Relaxed structures from a DFT study of Y on B's site in Al7BN8 (Cm)

They can include metastable forms and reference structures, such as a clean host or a free molecule. Learned potentials proposed many of the starting structures, and made any amorphous part.

A periodic cell (Al42B5N48Y, charge -1, net moment 1 μB), relaxed in DD-RSH-CAM:
96
Lattice="9.7657 0 0.0055 4.8829 -9.1373 0.0027 -0.0177 0 -10.5579" pbc="T T T"
Al -0.002 -0.003 -10.554
Al 9.868 -9.13 -10.54
Al 4.987 -6.088 -10.541
N 12.885 -6.087 -10.532
Al 9.877 -3.057 -10.549
N 3.095 -0.006 -10.485
N 10.396 -7.581 -9.689
Al 12.245 -7.58 -9.672
Al 7.363 -7.548 -9.721
Al 7.362 -4.511 -9.675
Al 2.486 -1.606 -9.74
N 5.52 -1.548 -9.713
Al 7.371 -1.546 -9.725
N 5.473 -7.63 -9.618
Al 2.479 -4.618 -9.64
N 10.363 -4.591 -9.621
N 5.477 -4.545 -9.634
N 10.363 -1.515 -9.623
N 3.198 -1.864 -8.056
N 8.074 -7.294 -8.033
Al 4.812 -7.576 -7.865
Al 9.919 -7.517 -7.912
Al 4.93 -4.598 -7.861
Al 5.044 -1.628 -7.936
N 7.797 -1.641 -7.852
Al 9.691 -1.57 -7.869
N 12.681 -7.485 -7.796
N 3.019 -4.803 -7.788
Al 9.809 -4.537 -7.849
N 7.901 -4.347 -7.83
N 5.532 -6.11 -7.002
B 12.199 -6.097 -6.998
N 10.593 -6.05 -6.984
Al 7.378 -5.944 -7
Al 2.488 -3.187 -7.001
N 5.705 -3.094 -7.012
B 7.319 -3.05 -7.04
N 10.412 -3.026 -6.988
N 0.399 -0.003 -7.016
Y 2.615 -0.012 -7.015
N 5.369 -0.007 -6.991
Al 7.318 -0.015 -6.962
N 7.854 -3.038 -5.521
N 12.76 -6.101 -5.393
Al 4.891 -6.096 -5.272
Al 5.012 -3.053 -5.256
N 3.116 -3.029 -5.262
N 7.988 -6.085 -5.249
Al 9.875 -6.083 -5.244
Al 9.734 -3.035 -5.249
N 7.884 -0.022 -5.202
Al 9.747 0 -5.21
Al 4.968 -0.006 -5.127
N 8.006 -9.132 -4.892
N 5.506 -4.598 -4.367
Al 2.497 -4.547 -4.371
N 10.387 -4.544 -4.365
N 10.371 -1.522 -4.351
N 5.475 -7.602 -4.343
N 10.401 -7.586 -4.313
Al 12.254 -7.625 -4.324
Al 7.406 -4.53 -4.338
N 5.532 -1.555 -4.318
Al 7.404 -1.584 -4.294
Al 7.371 -7.533 -4.223
Al 2.491 -1.591 -4.227
Al 4.944 -7.636 -2.554
Al 4.98 -4.569 -2.588
Al 9.796 -4.544 -2.597
Al 4.979 -1.55 -2.553
Al 9.789 -1.541 -2.57
N 12.802 -7.706 -2.493
Al 9.831 -7.57 -2.546
N 7.89 -4.809 -2.485
N 3.057 -4.449 -2.542
N 7.916 -7.469 -2.425
N 3.053 -1.708 -2.434
N 7.893 -1.259 -2.439
Al 7.431 -3.048 -1.805
N 10.567 -9.112 -1.729
B 12.229 -9.098 -1.704
N 5.689 -6.107 -1.724
B 7.354 -6.096 -1.698
Al 12.263 -6.063 -1.702
N 10.428 -6.049 -1.713
B 2.482 -3.075 -1.711
N 5.576 -3.067 -1.724
N 10.611 -3.053 -1.724
N 0.668 -0.019 -1.714
Al 2.505 -0.019 -1.685
N 7.859 -6.048 -0.159
N 2.994 -3.116 -0.18
N 12.771 -9.108 -0.109
Al 9.758 -6.072 -0.009
Al 4.895 -3.062 -0.026
N 8.03 -3.044 -0.032

A periodic cell (Al42B5N48Y, charge -2), relaxed in DD-RSH-CAM:
96
Lattice="9.7657 0 0.0055 4.8829 -9.1373 0.0027 -0.0177 0 -10.5579" pbc="T T T"
Al 9.858 -9.122 -10.539
Al 4.978 -6.096 -10.541
N 12.876 -6.083 -10.525
N 3.086 -0.011 -10.476
Al 7.372 -1.546 -9.76
Al 7.358 -7.558 -9.7
N 10.387 -7.576 -9.678
Al 12.238 -7.572 -9.657
Al 7.364 -4.511 -9.71
Al 2.485 -1.611 -9.736
N 5.517 -1.545 -9.723
N 5.468 -7.635 -9.612
Al 2.479 -4.612 -9.638
N 10.366 -4.587 -9.622
N 5.476 -4.549 -9.645
N 10.363 -1.518 -9.624
N 3.195 -1.865 -8.054
N 8.067 -7.307 -8.009
Al 4.81 -7.577 -7.859
Al 9.913 -7.521 -7.901
Al 4.932 -4.599 -7.87
Al 9.807 -4.533 -7.851
N 7.9 -4.358 -7.871
Al 5.043 -1.627 -7.945
N 7.795 -1.634 -7.891
Al 9.685 -1.575 -7.872
N 12.679 -7.484 -7.784
N 3.02 -4.803 -7.787
B 7.323 -3.051 -7.079
N 5.535 -6.108 -7.003
B 12.202 -6.099 -6.991
N 10.591 -6.05 -6.982
Al 7.382 -5.931 -6.989
Al 2.486 -3.189 -6.994
N 5.697 -3.096 -7.035
N 10.411 -3.027 -6.982
N 0.391 -0.005 -7.015
Y 2.607 -0.024 -6.996
N 5.375 -0.013 -6.99
Al 7.325 -0.031 -6.955
N 7.841 -3.034 -5.621
N 12.767 -6.103 -5.392
Al 4.903 -6.089 -5.267
Al 5.032 -3.052 -5.261
N 3.127 -3.026 -5.261
N 7.99 -6.059 -5.236
Al 9.873 -6.077 -5.238
Al 9.702 -3.034 -5.226
N 7.881 -0.043 -5.189
Al 9.74 -0.004 -5.204
Al 4.982 -0.01 -5.12
N 8.019 -9.124 -4.883
N 5.515 -4.595 -4.368
Al 2.505 -4.545 -4.366
N 10.402 -4.547 -4.368
N 10.389 -1.513 -4.36
N 5.477 -7.602 -4.343
N 10.403 -7.583 -4.311
Al 12.257 -7.634 -4.319
Al 7.44 -4.451 -4.291
Al 7.436 -1.658 -4.252
N 5.542 -1.558 -4.318
Al 7.377 -7.517 -4.216
Al 2.5 -1.588 -4.22
Al 4.937 -7.647 -2.552
Al 5.002 -4.574 -2.587
Al 9.749 -4.514 -2.609
Al 9.741 -1.57 -2.588
Al 5.002 -1.544 -2.552
N 12.798 -7.669 -2.49
Al 9.823 -7.559 -2.543
N 3.071 -4.443 -2.539
N 7.911 -7.505 -2.415
N 7.863 -4.902 -2.441
N 3.068 -1.71 -2.429
N 7.867 -1.168 -2.398
Al 7.469 -3.05 -1.909
N 10.554 -9.089 -1.719
B 12.225 -9.059 -1.693
N 5.676 -6.131 -1.714
B 7.352 -6.135 -1.684
N 10.419 -6.032 -1.716
Al 12.255 -6.041 -1.701
B 2.489 -3.074 -1.712
N 5.594 -3.067 -1.731
N 10.633 -3.052 -1.723
N 0.659 -0.037 -1.718
Al 2.496 -0.039 -1.682
N 3.005 -3.116 -0.176
N 12.768 -9.082 -0.089
N 7.857 -6.075 -0.138
N 8.032 -3.044 -0.073
Al 9.754 -6.068 -0.011
Al 4.907 -3.063 -0.041
Al 9.892 -3.056 -0.004
Al 0.011 -0.006 0

A periodic cell (Al42B5N48Y, charge +1, net moment 1 μB), relaxed in DD-RSH-CAM:
96
Lattice="9.7657 0 0.0055 4.8829 -9.1373 0.0027 -0.0177 0 -10.5579" pbc="T T T"
Al 0.014 -0.001 -10.555
Al 5.015 -6.074 -10.549
N 12.914 -6.101 -10.54
Al 9.897 -3.065 -10.546
N 8.031 -3.039 -10.543
N 3.117 -0.001 -10.494
Al 5.006 -0.001 -10.55
Al 2.506 -1.603 -9.751
N 10.41 -7.587 -9.698
Al 12.254 -7.597 -9.708
Al 7.389 -7.536 -9.749
N 5.526 -1.552 -9.702
Al 7.369 -1.544 -9.71
N 5.497 -7.628 -9.623
Al 2.493 -4.633 -9.647
N 10.375 -4.597 -9.618
N 5.493 -4.542 -9.621
Al 7.376 -4.507 -9.644
N 10.379 -1.51 -9.619
N 3.2 -1.849 -8.051
N 8.081 -7.291 -8.048
Al 4.796 -7.498 -7.916
Al 9.928 -7.509 -7.927
Al 4.948 -4.588 -7.851
Al 5.046 -1.63 -7.93
Al 9.673 -1.641 -7.913
N 12.689 -7.508 -7.811
N 3.036 -4.807 -7.788
Al 9.831 -4.551 -7.848
N 7.921 -4.334 -7.785
N 7.8 -1.635 -7.814
N 5.547 -6.112 -6.998
N 10.613 -6.053 -6.984
B 12.208 -6.077 -6.987
Al 7.392 -5.95 -7.002
Al 2.509 -3.189 -7.005
N 5.728 -3.087 -6.988
B 7.324 -3.06 -6.992
N 10.43 -3.025 -6.996
N 0.284 -0.001 -7.009
Y 2.614 -0.001 -7.048
N 5.346 -0.001 -6.994
Al 7.282 -0.002 -6.977
N 12.767 -6.097 -5.399
N 7.884 -3.042 -5.402
Al 4.893 -6.096 -5.272
N 8.005 -6.107 -5.261
N 3.122 -3.033 -5.264
Al 9.775 -3.043 -5.269
Al 9.891 -6.085 -5.244
Al 5.009 -3.054 -5.248
N 7.914 -0.002 -5.242
Al 0 -0.001 -5.12
Al 4.944 -0.001 -5.132
N 3.096 -0.001 -4.931
N 5.508 -4.602 -4.365
Al 7.388 -4.593 -4.369
Al 2.505 -4.546 -4.372
N 10.39 -4.537 -4.362
N 5.491 -7.594 -4.336
N 10.409 -7.596 -4.32
Al 12.261 -7.611 -4.335
N 5.527 -1.544 -4.323
Al 7.378 -1.529 -4.337
N 10.375 -1.545 -4.333
Al 7.386 -7.536 -4.228
Al 2.503 -1.603 -4.231
Al 4.974 -4.564 -2.588
Al 9.857 -4.576 -2.585
Al 4.976 -1.556 -2.552
N 12.822 -7.75 -2.508
Al 4.968 -7.619 -2.545
Al 9.859 -7.584 -2.549
N 7.942 -4.682 -2.543
N 3.059 -4.458 -2.546
Al 9.851 -1.52 -2.542
N 7.94 -1.39 -2.51
N 7.94 -7.436 -2.436
N 3.056 -1.704 -2.438
N 5.724 -6.082 -1.734
B 7.374 -6.061 -1.71
N 10.456 -6.071 -1.713
Al 12.289 -6.086 -1.706
B 2.491 -3.078 -1.712
N 5.573 -3.068 -1.715
Al 7.407 -3.054 -1.708
N 10.607 -3.056 -1.731
N 0.691 -0.001 -1.71
Al 2.527 -0.001 -1.688
N 5.72 -0.001 -1.744
B 7.362 -0.001 -1.73
N 7.878 -6.02 -0.181
N 2.995 -3.12 -0.183
N 7.905 -0.002 -0.143
Al 9.778 -6.074 -0.013
Al 4.895 -3.066 -0.016

A periodic cell (Al42B5N48Y, charge +2), relaxed in DD-RSH-CAM:
96
Lattice="9.7657 0 0.0055 4.8829 -9.1373 0.0027 -0.0177 0 -10.5579" pbc="T T T"
Al 4.861 -9.11 -10.521
N 7.987 -9.097 -10.506
Al 5.011 -6.071 -10.527
N 12.916 -6.087 -10.522
Al 4.889 -3.067 -10.544
Al 9.856 -3.069 -10.52
N 8.006 -3.009 -10.533
Al 5.012 0 -10.523
Al 2.374 -1.564 -10.137
Al 7.411 -7.435 -9.825
N 10.396 -7.572 -9.72
Al 12.227 -7.567 -9.691
Al 7.307 -1.548 -9.66
N 5.53 -7.625 -9.588
Al 2.484 -4.628 -9.613
N 10.369 -4.587 -9.617
N 5.506 -4.545 -9.61
Al 7.383 -4.483 -9.624
N 5.419 -1.556 -9.606
N 10.412 -1.492 -9.575
N 8.15 -7.164 -8.138
Al 4.723 -7.467 -7.89
Al 9.98 -7.496 -7.92
N 12.665 -7.366 -7.834
N 3.054 -4.683 -7.783
Al 4.964 -4.565 -7.835
Al 9.842 -4.521 -7.836
N 7.936 -4.31 -7.781
N 7.774 -1.676 -7.819
Al 9.625 -1.611 -7.843
Al 5.193 -1.524 -7.751
Y 7.119 -8.974 -7.522
N 3.418 -1.543 -7.083
N 4.991 -9.101 -7.04
Al 12.389 -9.08 -6.96
N 10.516 -9.036 -7.033
N 5.552 -6.11 -6.99
B 12.18 -6.07 -6.998
N 10.613 -6.005 -6.977
Al 7.397 -5.918 -7.029
B 7.331 -3.053 -7.003
N 10.45 -2.995 -6.976
N 5.759 -3.107 -6.949
Al 2.515 -3.166 -6.825
N 3.219 -0.619 -5.748
N 12.739 -6.162 -5.368
N 7.901 -3.029 -5.386
Al 4.862 -6.112 -5.275
N 8.002 -6.085 -5.285
Al 9.883 -6.111 -5.255
Al 9.78 -3.05 -5.251
Al 5.003 -0.08 -5.326
Al 4.986 -3.1 -5.225
N 7.907 -0.019 -5.158
Al 9.747 -0.03 -5.192
N 3.123 -3.244 -5.117
N 10.305 -7.675 -4.357
Al 7.385 -4.542 -4.39
Al 12.194 -7.67 -4.324
N 5.512 -7.636 -4.345
Al 12.221 -4.67 -4.292
N 5.52 -4.647 -4.339
N 10.35 -4.574 -4.337
Al 2.505 -1.719 -4.341
N 5.509 -1.567 -4.332
Al 7.361 -1.53 -4.322
N 10.396 -1.542 -4.333
Al 7.285 -7.284 -4.162
Al 9.866 -7.619 -2.565
Al 4.957 -4.557 -2.576
Al 9.828 -4.59 -2.572
Al 4.968 -1.552 -2.57
Al 9.852 -1.513 -2.554
N 12.794 -7.754 -2.489
Al 4.933 -7.641 -2.543
N 7.958 -7.486 -2.49
N 7.908 -4.676 -2.544
N 3.034 -4.476 -2.487
N 3.042 -1.657 -2.493
N 7.938 -1.391 -2.484
Al 7.39 -9.106 -1.753
B 2.461 -3.144 -1.751
N 5.715 -6.085 -1.733
N 10.436 -6.09 -1.728
Al 12.266 -6.107 -1.669
B 7.334 -5.955 -1.705
N 5.548 -3.057 -1.699
N 10.602 -3.057 -1.71
Al 7.38 -3.031 -1.697
N 0.676 -0.004 -1.675
N 5.715 -0.022 -1.722
B 7.347 -0.021 -1.715
N 7.883 -5.957 -0.242
N 3.013 -3.137 -0.174
N 7.878 -0.006 -0.091
Al 9.785 -6.063 -0.019
